Relaxed point defects in SrIr4In2Ge4 (I-42m)

Each is one defect in a periodic cell, named by the atoms that it adds and removes. Nearby atoms may have rearranged, and its site needn't be the most stable one. Unless it was free, the lattice is the bulk crystal's, which may come from another functional.

One Ge vacancy (Ge19In10Ir20Sr5, charge -2), loosely relaxed in r2SCAN:
54
Lattice="6.9567 -6.9567 0 0 -6.9567 8.7405 -3.4784 -10.4351 -4.3703" pbc="T T T"
Ir 1.097 -15.005 -3.508
Ir -1.064 -12.818 -3.485
Ge 1.329 -12.615 -2.712
Ge -1.295 -8.24 -2.637
Ge 2.218 -16.068 -1.691
Ge 4.703 -11.82 -1.685
Ge -2.124 -11.669 -1.688
Ge 2.067 -9.233 -1.666
Ir 2.438 -11.492 -0.994
Ir -2.48 -9.419 -1.008
Ir 2.344 -18.519 -0.949
Ir 4.561 -9.344 -0.935
Sr 0.095 -13.774 -0.066
In 3.532 -6.975 -0.063
Sr 0.149 -6.835 -0.121
In -0.015 -3.44 -0.049
Ir 2.296 -16.322 0.876
In 4.043 -14.361 0.943
Ir -2.432 -11.648 0.851
Ir 4.588 -11.615 0.854
Ir 2.32 -9.326 0.878
In -0.616 -9.764 1.105
Ge 2.141 -11.724 1.511
Ge 2.182 -18.681 1.615
Ge 4.732 -9.202 1.619
Ge -2.184 -16.128 1.666
Ge 2.222 -4.721 1.657
Ge 1.227 -15.174 2.629
Ge -1.285 -12.689 2.635
Ge 5.745 -12.602 2.674
Ge 1.35 -8.156 2.683
Ir 1.1 -19.767 3.431
Ir 1.1 -12.806 3.401
Ir -1.078 -8.054 3.385
Ir -1.13 -15.055 3.49
Ir 1.137 -5.809 3.453
Sr 3.537 -17.333 4.224
In 3.472 -13.951 4.319
Sr 3.454 -10.461 4.255
In 3.483 -6.956 4.347
In -0.01 -3.484 4.325
In 3.477 -20.86 4.37
Sr -3.452 -17.375 4.377
In 0.019 -17.396 4.362
In -0.019 -10.444 4.362
Ir 1.063 -15.01 5.246
Ir -1.074 -12.841 5.246
Ir 1.062 -8.062 5.245
Ir 5.877 -12.857 5.253
Ge 5.657 -15.204 6.034
Ge 1.332 -12.625 5.958
Ge 4.755 -11.687 6.998
Ge 2.221 -9.179 7.001
Ir 2.378 -11.55 7.804

One interstitial Ge atom (Ge21In10Ir20Sr5, charge +2), loosely relaxed in r2SCAN:
56
Lattice="6.9567 -6.9567 0 0 -6.9567 8.7405 -3.4784 -10.4351 -4.3703" pbc="T T T"
Ir 1.124 -14.971 -3.565
Ir -1.009 -12.828 -3.487
Ge 1.364 -12.647 -2.725
Ge -1.294 -8.235 -2.611
Ge 2.266 -16.169 -1.947
Ge 4.843 -11.612 -1.764
Ge -2.115 -11.741 -1.697
Ge 2.263 -9.128 -1.674
Ir 2.45 -11.502 -0.956
Ir 2.458 -18.401 -0.916
Ir 4.645 -9.31 -0.909
Ir -2.409 -9.374 -0.811
In 3.647 -13.811 -0.189
Sr 0.055 -13.963 -0.096
In 3.538 -6.933 -0.078
In 0.098 -10.504 -0.015
Sr 0.073 -6.95 -0.032
In 0.068 -3.457 -0.041
Ge 2.314 -16.032 0.581
Ir -2.199 -11.7 0.823
Ir 4.668 -11.521 0.864
Ir 2.452 -9.314 0.881
Ge 2.424 -18.842 1.606
Ge -2.063 -16.183 1.596
Ge 2.209 -4.765 1.618
Ge 4.92 -16.329 1.66
Ge 2.319 -11.674 1.652
Ge 4.838 -9.163 1.664
Ir 0.776 -17.141 2.163
Ge -1.132 -12.779 2.649
Ge 5.703 -12.686 2.641
Ge 1.225 -8.283 2.619
Ge 1.24 -14.988 2.909
Ir 1.152 -19.789 3.373
Ir -1.117 -8.126 3.421
Ir 1.123 -5.887 3.397
Ir -1.175 -15.125 3.543
Ir 1.24 -12.696 3.5
In 3.426 -7.121 3.974
In 3.499 -20.833 4.302
Sr 3.457 -17.388 4.336
Sr 3.519 -10.435 4.347
In 0.083 -3.537 4.282
In 3.528 -13.909 4.4
In -0.004 -10.451 4.37
In -0.017 -17.371 4.723
Ir -1.062 -12.854 5.241
Ir 5.908 -12.833 5.221
Ir 1.092 -8.079 5.211
Ir 1.066 -14.919 5.393
Ge 5.7 -15.181 6.012
Ge 1.321 -12.556 6.043
Ge 4.793 -11.701 6.982
Ge 2.263 -9.091 7.025
Ir 2.43 -11.504 7.817
Sr 0.078 -6.973 8.6

One interstitial Ge atom (Ge21In10Ir20Sr5, charge +4), relaxed in r2SCAN:
56
Lattice="6.9567 -6.9567 0 0 -6.9567 8.7405 -3.4784 -10.4351 -4.3703" pbc="T T T"
Ir 1.104 -14.973 -3.56
Ir -1.076 -12.816 -3.47
Ge 1.376 -12.709 -2.71
Ge -1.365 -8.107 -2.703
Ge 2.211 -16.067 -1.777
Ge 4.771 -11.65 -1.762
Ge -2.236 -11.689 -1.716
Ge 2.241 -9.09 -1.708
Ir 2.394 -11.507 -0.953
Ir 4.608 -9.302 -0.984
Ir 2.299 -18.43 -0.931
Ir -2.439 -9.315 -0.94
Sr 0.004 -13.915 -0.055
Sr 0.016 -6.94 -0.064
In 3.524 -6.938 -0.064
In 3.478 -13.882 -0.045
In 0.012 -10.411 0.005
In -0.013 -3.476 0.001
Ir -2.387 -11.51 0.836
Ir 4.581 -11.516 0.839
Ir 2.434 -9.336 0.848
Ir 2.339 -16.316 0.911
Ge 2.318 -18.833 1.598
Ge -2.295 -15.87 1.591
Ge 2.225 -11.668 1.65
Ge 4.792 -9.135 1.585
Ge 2.204 -4.737 1.61
Ge 4.755 -16.094 1.656
In 0.024 -17.339 2.271
Ge -1.234 -12.604 2.622
Ge 5.68 -12.648 2.609
Ge 1.304 -8.235 2.6
Ge 1.458 -14.981 2.692
Ir 1.042 -19.714 3.395
Ir -1.04 -14.995 3.402
Ir -1.016 -8.019 3.414
Ir 1.185 -5.859 3.424
Ir 1.119 -12.722 3.454
Ge 3.466 -6.938 3.931
In -0.008 -3.456 4.132
In 3.487 -20.831 4.266
Sr -3.426 -17.352 4.275
Sr 3.456 -17.348 4.306
In 0.006 -10.383 4.319
Sr 3.478 -10.348 4.292
In 3.504 -13.854 4.439
In 0.022 -17.359 5.144
Ir -1.085 -12.791 5.209
Ir 5.89 -12.78 5.202
Ir 1.199 -7.96 5.243
Ir 1.087 -14.936 5.254
Ge 5.747 -15.153 5.995
Ge 1.273 -12.591 6.029
Ge 4.734 -11.661 6.974
Ge 2.057 -9.265 7.056
Ir 2.375 -11.538 7.824

One interstitial Ge atom (Ge21In10Ir20Sr5, charge -2), loosely relaxed in r2SCAN:
56
Lattice="6.9567 -6.9567 0 0 -6.9567 8.7405 -3.4784 -10.4351 -4.3703" pbc="T T T"
Ir 1.081 -14.983 -3.482
Ir -1.055 -12.833 -3.458
Ge 1.3 -12.618 -2.681
Ge -1.259 -8.216 -2.674
Ge 3.175 -17.614 -2.524
Ge 4.756 -11.688 -1.69
Ge 2.22 -9.174 -1.695
Ge -1.969 -11.861 -1.478
Ge 1.999 -15.837 -1.442
Ir 2.37 -11.544 -0.892
Ir 4.595 -9.329 -0.906
Ir -2.33 -9.26 -0.846
Ir 2.156 -18.733 -0.666
Sr 0.026 -13.864 0.037
In 3.545 -13.9 0.046
In -0.012 -10.373 0.043
In 3.606 -6.955 0.018
Sr 0.049 -6.912 -0.03
In 0.009 -3.357 0.024
Ir 2.308 -16.221 0.939
Ir -2.332 -11.627 0.917
Ir 4.623 -11.571 0.861
Ir 2.359 -9.299 0.879
Ge -2.082 -15.986 1.461
Ge 2.201 -4.754 1.64
Ge 4.696 -16.19 1.689
Ge 2.224 -11.676 1.668
Ge 2.235 -18.614 1.773
Ge 4.659 -9.279 1.767
Ge 1.267 -15.141 2.727
Ge -1.257 -12.662 2.717
Ge 5.692 -12.689 2.659
Ge 1.235 -8.211 2.653
Ir 1.105 -5.856 3.389
Ir 1.117 -19.763 3.517
Ir -1.11 -15.03 3.453
Ir 1.131 -12.765 3.486
Ir -1.156 -8.121 3.48
In 3.47 -13.908 4.335
In 0.019 -10.436 4.339
In 3.479 -20.906 4.412
In -0.016 -17.392 4.391
Sr 3.468 -17.421 4.365
Sr 3.434 -10.479 4.405
In 6.898 -10.48 4.398
In 3.454 -7.014 4.403
Ir 5.855 -12.849 5.244
Ir 1.075 -8.061 5.228
Ir 1.093 -15.002 5.273
Ir -1.083 -12.823 5.279
Ge 5.601 -15.255 5.958
Ge 1.287 -12.632 6.059
Ge 4.764 -11.677 7.031
Ge 2.237 -9.165 7.028
Ir 2.388 -11.533 7.823
Sr 0.165 -6.852 7.994

One interstitial Ge atom (Ge21In10Ir20Sr5, charge +1, atomic moments summing to 0.8 μB), loosely relaxed in r2SCAN:
56
Lattice="6.9567 -6.9567 0 0 -6.9567 8.7405 -3.4784 -10.4351 -4.3703" pbc="T T T"
Ir 1.13 -14.972 -3.559
Ir -1.012 -12.827 -3.49
Ge 1.364 -12.638 -2.73
Ge -1.314 -8.24 -2.627
Ge 2.272 -16.163 -1.924
Ge 4.838 -11.612 -1.771
Ge -2.12 -11.741 -1.693
Ge 2.26 -9.131 -1.685
Ir 2.457 -18.417 -0.911
Ir 2.448 -11.509 -0.947
Ir 4.643 -9.309 -0.914
Ir -2.408 -9.372 -0.808
In 3.652 -13.81 -0.182
Sr 0.055 -13.963 -0.109
Sr 0.075 -6.96 -0.059
In 3.54 -6.93 -0.079
In 0.097 -10.509 -0.006
In 0.072 -3.458 -0.049
Ge 2.317 -16.019 0.613
Ir -2.19 -11.711 0.832
Ir 4.686 -11.524 0.857
Ir 2.45 -9.297 0.872
Ge 2.439 -18.836 1.615
Ge 4.922 -16.328 1.65
Ge -2.077 -16.197 1.599
Ge 2.217 -4.763 1.615
Ge 2.338 -11.656 1.653
Ge 4.836 -9.163 1.663
Ir 0.786 -17.147 2.175
Ge 5.727 -12.701 2.632
Ge 1.215 -8.266 2.618
Ge -1.111 -12.807 2.661
Ge 1.177 -14.957 2.901
Ir 1.155 -19.789 3.375
Ir -1.14 -8.144 3.429
Ir 1.146 -5.865 3.408
Ir 1.278 -12.656 3.513
Ir -1.222 -15.173 3.556
In 3.431 -7.122 3.986
In 3.504 -20.831 4.302
Sr 3.457 -17.383 4.33
Sr 3.532 -10.43 4.349
In 0.082 -3.537 4.286
In 3.521 -13.91 4.371
In -0.008 -10.455 4.363
In -0.021 -17.367 4.727
Ir -1.059 -12.856 5.238
Ir 5.898 -12.83 5.211
Ir 1.085 -8.087 5.202
Ir 1.062 -14.913 5.384
Ge 5.695 -15.177 6.007
Ge 1.331 -12.553 6.041
Ge 4.796 -11.7 6.981
Ge 2.268 -9.087 7.02
Ir 2.432 -11.506 7.822
Sr 0.058 -6.99 8.616

One interstitial Sr atom (Ge20In10Ir20Sr6, charge +2), relaxed in r2SCAN:
56
Lattice="6.9567 -6.9567 0 0 -6.9567 8.7405 -3.4784 -10.4351 -4.3703" pbc="T T T"
Sr -3.464 -10.397 -4.351
Ir 1.182 -14.983 -3.472
Ir -0.866 -12.737 -3.337
Ge 1.415 -12.624 -2.63
Ge -1.287 -8.124 -2.624
Ge 2.248 -16.087 -1.668
Ge -2.07 -11.558 -1.628
Ge 2.173 -9.149 -1.648
Ge 4.636 -11.761 -1.502
Ir 2.412 -18.464 -0.899
Ir 4.56 -9.319 -0.855
Ir 2.307 -11.48 -0.803
Ir -2.384 -9.242 -0.843
In 3.478 -6.902 -0.069
In -0.013 -17.338 0.038
Sr -0.033 -13.816 0.014
In -0.036 -10.329 0.032
Sr -0.024 -6.846 0.006
In 3.412 -13.875 0.122
In 3.467 -20.799 0.253
Ir 2.368 -16.254 0.936
Ir -2.396 -11.451 0.946
Ir 2.305 -9.262 0.94
Ir 4.337 -11.498 1.059
Sr 0.006 -3.411 1.334
Ge 2.203 -18.569 1.726
Ge 4.749 -16.048 1.722
Ge 2.05 -11.658 1.748
Ge 4.535 -8.97 1.747
Ge 2.436 -4.808 1.742
Ge -2.171 -16.1 1.751
Ge 1.245 -15.154 2.703
Ge -1.33 -12.605 2.732
Ge 1.245 -8.097 2.71
Ge 5.566 -12.63 2.753
Ir 1.204 -19.706 3.519
Ir -1.089 -14.945 3.536
Ir 1.025 -12.796 3.532
Ir -1.129 -7.996 3.536
Ir 1.079 -5.774 3.484
In -0.02 -10.38 4.03
In 3.437 -13.881 4.292
In 3.543 -20.816 4.407
Sr 3.506 -17.344 4.433
Sr 3.462 -10.39 4.409
In 0.052 -17.318 4.508
Ir 1.095 -14.971 5.306
Ir 5.893 -12.767 5.324
Ir -1.036 -12.699 5.436
Ir 1.048 -8.041 5.367
Ge 5.495 -15.036 6.08
Ge 1.463 -12.687 6.075
In 0.023 -10.369 6.943
Ge 4.798 -11.609 7.081
Ge 2.363 -8.964 7.186
Ir 2.41 -11.441 7.874

Ge in place of one Sr atom (Ge21In10Ir20Sr4, charge -4), relaxed in r2SCAN:
55
Lattice="6.9567 -6.9567 0 0 -6.9567 8.7405 -3.4784 -10.4351 -4.3703" pbc="T T T"
Ir 1.287 -15.225 -3.565
Ir -1.182 -12.74 -3.495
Ge 1.185 -12.786 -2.681
Ge -1.24 -8.182 -2.657
Ge -2.388 -11.531 -1.865
Ge 2.326 -16.268 -1.702
Ge 4.702 -11.689 -1.681
Ge 2.216 -9.271 -1.696
Ir 2.283 -11.669 -0.861
Ir 4.589 -9.348 -0.91
Ir 2.293 -18.61 -0.829
Ir -2.283 -9.256 -0.823
In -3.419 -13.924 -0.041
Sr 0.004 -13.943 0.004
In 3.471 -13.94 0.004
In -0.021 -10.493 -0.033
In 3.521 -7.012 -0.049
Sr 0.028 -6.926 -0.005
In 0.012 -3.376 -0.003
Ir 2.377 -16.315 0.931
Ir 4.599 -11.57 0.888
Ir -2.389 -11.54 0.917
Ir 2.357 -9.362 0.882
Ge -2.146 -16.191 1.63
Ge 2.357 -4.692 1.649
Ge 2.202 -18.679 1.712
Ge 4.768 -16.145 1.722
Ge 2.217 -11.717 1.684
Ge 4.735 -9.196 1.674
Ge 1.251 -8.204 2.643
Ge 1.215 -15.165 2.707
Ge -1.251 -12.702 2.683
Ge 5.734 -12.67 2.68
Ir 1.187 -5.821 3.433
Ir 1.108 -19.747 3.514
Ir -1.209 -15.108 3.516
Ir 1.151 -12.773 3.512
Ir -1.121 -8.09 3.519
Ge 3.339 -23.625 4.04
Sr 3.466 -10.443 4.348
In 3.5 -6.96 4.337
In 3.472 -20.743 4.413
In -0.087 -17.409 4.406
Sr 3.458 -17.38 4.351
In 3.492 -13.935 4.398
In -0.007 -10.437 4.372
Ir 1.161 -8.112 5.194
Ir 1.13 -15.083 5.252
Ir -1.116 -12.778 5.272
Ir 5.886 -12.81 5.277
Ge 1.268 -12.675 6.061
Ge 5.824 -15.112 6.211
Ge 4.729 -11.627 6.995
Ge 2.211 -9.174 7.067
Ir 2.382 -11.598 7.863

Ge in place of one Ir atom (Ge21In10Ir19Sr5, charge +1), relaxed in r2SCAN:
55
Lattice="6.9567 -6.9567 0 0 -6.9567 8.7405 -3.4784 -10.4351 -4.3703" pbc="T T T"
Ir 1.139 -15.059 -3.477
Ir -1.128 -12.771 -3.456
Ge -0.996 -8.102 -2.776
Ge 1.267 -12.669 -2.678
Ge 2.11 -16.258 -1.667
Ge -2.395 -11.877 -1.7
Ge 4.748 -11.699 -1.692
Ge 2.231 -9.17 -1.703
Ge -2.3 -9.236 -0.985
Ir 2.385 -11.527 -0.925
Ir 4.6 -9.334 -0.865
Ir 2.238 -18.637 -0.826
Sr -0.028 -13.957 -0.037
In 3.492 -6.967 -0.007
Sr 0.033 -6.909 0.007
In 0.01 -3.466 -0.023
In 3.361 -13.892 0.112
In 0.071 -10.555 0.158
Ir -2.377 -11.37 0.777
Ir 2.383 -16.329 0.888
Ir 4.632 -11.606 0.854
Ir 2.325 -9.29 0.869
Ge 2.16 -18.675 1.692
Ge -2.18 -16.116 1.687
Ge 2.278 -11.645 1.71
Ge 4.681 -9.253 1.705
Ge 2.216 -4.747 1.658
Ge 4.676 -16.103 1.833
Ge 1.285 -15.15 2.63
Ge -1.28 -12.575 2.619
Ge 5.728 -12.626 2.691
Ge 1.277 -8.178 2.684
Ir -1.07 -14.955 3.428
Ir 1.097 -12.765 3.443
Ir 1.084 -19.785 3.487
Ir -1.094 -8.043 3.485
Ir 1.129 -5.82 3.477
In 3.496 -20.879 4.403
In 0.02 -17.379 4.364
Sr 3.431 -17.43 4.401
In 3.53 -13.859 4.353
In 0.023 -10.405 4.359
Sr 3.455 -10.447 4.429
In 6.907 -10.449 4.442
In 3.441 -7.003 4.417
Ir 1.282 -15.042 5.146
Ir -1.132 -12.733 5.211
Ir 5.886 -12.829 5.302
Ir 1.073 -8.047 5.286
Ge 1.283 -12.65 6.027
Ge 5.668 -15.188 6.076
Ge 4.764 -11.711 7.068
Ge 2.194 -9.162 7.069
Ir 2.39 -11.541 7.843
Sr 0.003 -6.938 8.709

Sr in place of one Ge atom (Ge19In10Ir20Sr6, charge -1, atomic moments summing to 0.7 μB), loosely relaxed in r2SCAN:
55
Lattice="6.9567 -6.9567 0 0 -6.9567 8.7405 -3.4784 -10.4351 -4.3703" pbc="T T T"
Ir 1.047 -14.995 -3.49
Ir -1.068 -12.862 -3.473
Ge 1.287 -12.647 -2.677
Ge -1.264 -8.226 -2.719
Ge -2.268 -11.806 -1.751
Ge 2.084 -16.181 -1.74
Ge 4.787 -11.705 -1.661
Ge 2.193 -9.136 -1.665
Ir -2.489 -9.442 -1.139
Ir 2.328 -18.535 -0.92
Ir 2.391 -11.535 -0.903
Ir 4.555 -9.345 -0.857
In 3.393 -13.947 -0.177
In -0.031 -10.518 -0.196
Sr 0.096 -6.867 -0.103
Sr -0.057 -13.944 -0.031
In 3.501 -6.96 0.005
In -0.006 -3.454 0
Ir 2.207 -16.252 0.782
Ir -2.339 -11.718 0.755
Ir 4.573 -11.598 0.901
Ir 2.332 -9.333 0.915
Ge 2.297 -18.571 1.707
Ge -2.169 -16.097 1.696
Sr 4.901 -15.999 1.692
Ge 2.19 -11.699 1.668
Ge 4.722 -9.214 1.684
Ge 2.167 -4.765 1.697
Ge 1.307 -15.116 2.649
Ge 5.7 -12.656 2.698
Ge -1.222 -12.609 2.653
Ge 1.277 -8.202 2.72
Ir 1.166 -19.692 3.51
Ir -1.083 -15.001 3.48
Ir 1.125 -12.774 3.483
Ir 1.081 -5.853 3.497
Ir -0.971 -7.927 3.785
In 3.498 -20.845 4.332
In 0.009 -17.371 4.323
Sr -3.436 -17.336 4.382
In 3.497 -13.917 4.404
In 6.853 -10.459 4.412
In -0.006 -10.411 4.401
Sr 3.462 -10.44 4.359
In 3.443 -7.034 4.396
Sr 3.436 -17.421 4.514
Ir 1.106 -15.017 5.255
Ir -1.083 -12.811 5.289
Ir 5.858 -12.742 5.384
Ir 1.168 -8.061 5.383
Ge 1.313 -12.611 5.996
Ge 5.718 -15.132 6.21
Ge 4.716 -11.616 7.088
Ge 2.277 -9.207 7.092
Ir 2.321 -11.598 7.866

Sr in place of one Ir atom (Ge20In10Ir19Sr6, charge -1), relaxed in r2SCAN:
55
Lattice="6.9567 -6.9567 0 0 -6.9567 8.7405 -3.4784 -10.4351 -4.3703" pbc="T T T"
Ir 1.157 -15.098 -3.476
Ir -1.108 -12.81 -3.448
Ge 1.301 -12.711 -2.668
Ge -0.518 -7.937 -2.644
Ge 2.355 -9.27 -1.781
Ge 4.649 -11.719 -1.677
Ge 1.425 -16.493 -1.631
Sr 4.105 -15.723 -1.563
Ge -2.309 -11.899 -1.635
Ir 2.288 -18.605 -0.92
Ir 2.317 -11.555 -0.85
Ir 4.641 -9.328 -0.846
In -0.091 -10.278 -0.149
In 3.461 -6.979 -0.112
In 3.464 -20.887 0.043
Sr -0.052 -13.844 0.002
In 0.004 -3.501 -0.039
Sr 0.068 -6.867 0.132
In -0.029 -17.455 0.391
In 3.232 -13.814 0.656
Ir -2.402 -11.48 0.834
Ir 2.377 -16.351 0.875
Ir 4.657 -11.62 0.876
Ir 2.317 -9.247 0.852
Ge 4.894 -16.071 1.575
Ge 2.211 -18.731 1.671
Ge -2.17 -16.069 1.748
Ge 2.097 -11.509 1.705
Ge 4.677 -9.279 1.68
Ge 2.201 -4.721 1.669
Ge 1.283 -15.197 2.607
Ge -1.262 -12.598 2.67
Ge 5.761 -12.634 2.732
Ge 1.337 -8.165 2.719
Ir 1.102 -19.827 3.494
Ir 1.135 -12.793 3.467
Ir -1.048 -8.077 3.491
Ir 1.178 -5.822 3.504
Ir -1.024 -14.996 3.552
Sr 3.564 -17.399 4.197
In 3.519 -20.887 4.349
In 3.615 -13.827 4.294
In 0.059 -17.392 4.405
Sr 3.474 -10.474 4.423
In 0.035 -10.435 4.405
Ir 1.524 -15.168 5.018
Ir -1.198 -12.679 5.214
Ir 5.939 -12.825 5.338
Ir 1.107 -8.064 5.3
Ge 5.669 -15.224 6.034
Ge 1.281 -12.73 6.011
Ge 4.771 -11.736 7.08
Ge 2.213 -9.191 7.083
Ir 2.38 -11.559 7.84
Sr -0.039 -7.057 8.627

Ir in place of one Ge atom (Ge19In10Ir21Sr5, charge +1), loosely relaxed in r2SCAN:
55
Lattice="6.9567 -6.9567 0 0 -6.9567 8.7405 -3.4784 -10.4351 -4.3703" pbc="T T T"
Ir 1.05 -15.001 -3.487
Ir -1.069 -12.85 -3.462
Ge 1.288 -12.638 -2.678
Ge -1.317 -8.26 -2.695
Ge 2.119 -16.135 -1.724
Ge -2.148 -11.756 -1.688
Ge 4.722 -11.699 -1.686
Ge 2.168 -9.218 -1.675
Ir -2.547 -9.469 -1.077
Ir 2.349 -18.504 -0.883
Ir 2.372 -11.565 -0.855
Ir 4.571 -9.319 -0.916
In 0.002 -17.383 0.04
In -3.461 -13.903 0.023
Sr 0.024 -13.881 -0.028
In 3.479 -6.957 -0.043
Sr -0.003 -6.939 -0.021
In -0.006 -3.471 -0.022
In 3.526 -13.957 0.101
In -0.056 -10.401 0.231
Ir 2.401 -16.332 0.926
Ir -2.401 -11.564 0.86
Ir 4.58 -11.514 0.929
Ir 2.4 -9.334 0.934
Ir 4.923 -15.868 1.48
Ge 2.196 -18.699 1.686
Ge -2.185 -16.106 1.697
Ge 2.218 -11.705 1.715
Ge 4.761 -9.149 1.669
Ge 2.176 -4.757 1.681
Ge 1.235 -15.188 2.665
Ge -1.289 -12.66 2.668
Ge 5.713 -12.561 2.719
Ge 1.355 -8.163 2.707
Ir -1.058 -8.018 3.395
Ir 1.083 -19.775 3.462
Ir -1.102 -15.015 3.49
Ir 1.087 -12.825 3.467
Ir 1.1 -5.834 3.499
Sr 3.516 -17.35 4.22
In 3.457 -20.857 4.4
Sr -3.45 -17.375 4.368
In 0.009 -17.404 4.38
In 3.46 -13.893 4.384
In 0.046 -10.448 4.406
Sr 3.494 -10.422 4.367
Ir 1.073 -15.028 5.285
Ir -1.102 -12.824 5.286
Ir 5.868 -12.827 5.284
Ir 1.079 -8.046 5.281
Ge 5.689 -15.163 6.077
Ge 1.268 -12.653 6.052
Ge 4.744 -11.698 7.054
Ge 2.192 -9.182 7.055
Ir 2.353 -11.559 7.835

Ir in place of one Ge atom (Ge19In10Ir21Sr5, charge +3), relaxed in r2SCAN:
55
Lattice="6.9567 -6.9567 0 0 -6.9567 8.7405 -3.4784 -10.4351 -4.3703" pbc="T T T"
Ir 1.046 -15.001 -3.473
Ir -1.069 -12.855 -3.456
Ge 1.296 -12.629 -2.683
Ge -1.327 -8.255 -2.733
Ge 2.153 -16.104 -1.715
Ge -2.17 -11.766 -1.694
Ge 4.73 -11.703 -1.693
Ge 2.17 -9.197 -1.676
Ir -2.523 -9.467 -1.074
Ir 2.365 -18.511 -0.881
Ir 2.379 -11.547 -0.862
Ir 4.564 -9.328 -0.911
In -0.002 -17.365 0.05
In -3.449 -13.915 0.049
Sr 0.023 -13.874 -0.049
In 3.478 -6.959 -0.033
Sr 0.01 -6.926 -0.019
In -0.007 -3.478 -0.024
In 3.516 -13.936 0.112
In -0.022 -10.396 0.175
Ir 2.449 -16.36 0.927
Ir -2.43 -11.489 0.866
Ir 4.582 -11.519 0.919
Ir 2.406 -9.331 0.945
Ir 4.934 -15.895 1.492
Ge 2.17 -18.705 1.691
Ge -2.189 -16.12 1.7
Ge 2.213 -11.691 1.717
Ge 4.762 -9.162 1.685
Ge 2.163 -4.762 1.686
Ge 1.239 -15.182 2.643
Ge -1.305 -12.679 2.643
Ge 5.71 -12.554 2.724
Ge 1.358 -8.166 2.711
Ir -1.057 -8.016 3.392
Ir 1.074 -19.796 3.459
Ir -1.093 -15.008 3.46
Ir 1.069 -12.823 3.455
Ir 1.099 -5.839 3.502
Sr 3.506 -17.35 4.26
In 3.453 -20.854 4.392
Sr -3.46 -17.383 4.364
In 0.018 -17.413 4.389
In 3.458 -13.899 4.408
In 0.043 -10.446 4.402
Sr 3.483 -10.427 4.391
Ir 1.069 -15.029 5.268
Ir -1.106 -12.831 5.272
Ir 5.867 -12.827 5.284
Ir 1.079 -8.053 5.281
Ge 1.27 -12.653 6.047
Ge 5.692 -15.163 6.087
Ge 4.735 -11.718 7.061
Ge 2.179 -9.186 7.061
Ir 2.352 -11.559 7.843

Ir in place of one Ge atom (Ge19In10Ir21Sr5, charge +5), loosely relaxed in r2SCAN:
55
Lattice="6.9567 -6.9567 0 0 -6.9567 8.7405 -3.4784 -10.4351 -4.3703" pbc="T T T"
Ir 1.041 -14.974 -3.471
Ir -1.072 -12.85 -3.454
Ge 1.298 -12.606 -2.693
Ge -1.323 -8.241 -2.739
Ge 2.138 -16.104 -1.732
Ge -2.201 -11.785 -1.696
Ge 4.724 -11.701 -1.699
Ge 2.187 -9.174 -1.673
Ir -2.522 -9.476 -1.078
Ir 2.374 -18.493 -0.898
Ir 2.372 -11.538 -0.861
Ir 4.563 -9.325 -0.914
Sr 0.04 -13.885 -0.068
In -3.453 -13.918 0.033
Sr 0.013 -6.903 -0.009
In 3.483 -6.946 -0.037
In -0.014 -3.461 -0.023
In -0.014 -17.345 0.063
In 0.009 -10.389 0.085
In 3.515 -13.901 0.221
Ir 2.48 -16.356 0.901
Ir -2.447 -11.483 0.891
Ir 4.569 -11.489 0.911
Ir 2.41 -9.319 0.951
Ir 4.987 -15.961 1.468
Ge 2.183 -18.741 1.669
Ge -2.202 -16.111 1.699
Ge 2.195 -11.659 1.731
Ge 4.754 -9.139 1.687
Ge 2.16 -4.775 1.675
Ge -1.303 -12.698 2.642
Ge 1.269 -15.172 2.651
Ge 5.703 -12.529 2.713
Ge 1.353 -8.162 2.714
Ir 1.057 -19.787 3.439
Ir -1.078 -15.017 3.446
Ir -1.074 -7.985 3.358
Ir 1.065 -12.823 3.45
Ir 1.089 -5.835 3.494
Sr 3.499 -17.342 4.262
In 3.448 -20.844 4.413
In 0.012 -17.408 4.383
In 3.457 -13.862 4.444
In 0.023 -10.426 4.39
Sr 3.462 -10.416 4.397
Ir 1.068 -15.025 5.27
Ir -1.111 -12.827 5.267
Ir 5.866 -12.822 5.279
Ir 1.06 -8.036 5.269
Ge 1.258 -12.637 6.048
Ge 5.686 -15.16 6.082
Ge 4.727 -11.719 7.059
Ge 2.156 -9.169 7.053
Ir 2.349 -11.535 7.839
Sr 0.007 -6.945 8.709

Ir in place of one Ge atom (Ge19In10Ir21Sr5, charge -1), relaxed in r2SCAN:
55
Lattice="6.9567 -6.9567 0 0 -6.9567 8.7405 -3.4784 -10.4351 -4.3703" pbc="T T T"
Sr -3.449 -10.404 -4.346
Ir 1.066 -14.989 -3.509
Ir -1.058 -12.842 -3.491
Ge 1.308 -12.627 -2.695
Ge -1.301 -8.249 -2.629
Ge 2.129 -16.101 -1.71
Ge -2.162 -11.763 -1.706
Ge 4.734 -11.725 -1.672
Ge 2.17 -9.191 -1.677
Ir -2.517 -9.469 -1.008
Ir 2.367 -18.496 -0.882
Ir 2.394 -11.528 -0.89
Ir 4.576 -9.32 -0.906
Sr 0.032 -13.866 -0.095
In 3.497 -6.951 -0.035
Sr 0.01 -6.941 0.002
In 0.002 -3.454 -0.029
In 3.571 -13.967 0.189
In -0.066 -10.334 0.195
Ir 2.222 -16.147 0.831
Ir -2.251 -11.697 0.817
Ir 4.603 -11.545 0.903
Ir 2.378 -9.311 0.915
Ge 2.285 -18.58 1.642
Ge -2.19 -16.115 1.689
Ir 4.722 -16.139 1.662
Ge 2.212 -11.684 1.685
Ge 4.753 -9.167 1.694
Ge 2.186 -4.747 1.671
Ge 1.159 -15.114 2.664
Ge -1.225 -12.753 2.665
Ge 5.704 -12.608 2.718
Ge 1.323 -8.176 2.715
Ir 1.14 -19.719 3.434
Ir -1.11 -8.074 3.446
Ir 1.137 -12.765 3.504
Ir 1.101 -5.839 3.47
Ir -1.168 -15.079 3.557
Sr 3.485 -17.392 4.333
In -0.001 -10.444 4.346
In 3.462 -20.852 4.374
In 0.02 -17.4 4.363
In 3.467 -13.915 4.353
Sr 3.487 -10.423 4.361
In 6.953 -10.433 4.375
In 3.474 -6.96 4.378
Ir 1.079 -15.023 5.273
Ir -1.101 -12.837 5.296
Ir 5.869 -12.826 5.284
Ir 1.073 -8.045 5.28
Ge 5.697 -15.166 6.082
Ge 1.274 -12.647 6.05
Ge 4.754 -11.664 7.035
Ge 2.227 -9.173 7.035
Ir 2.364 -11.554 7.832
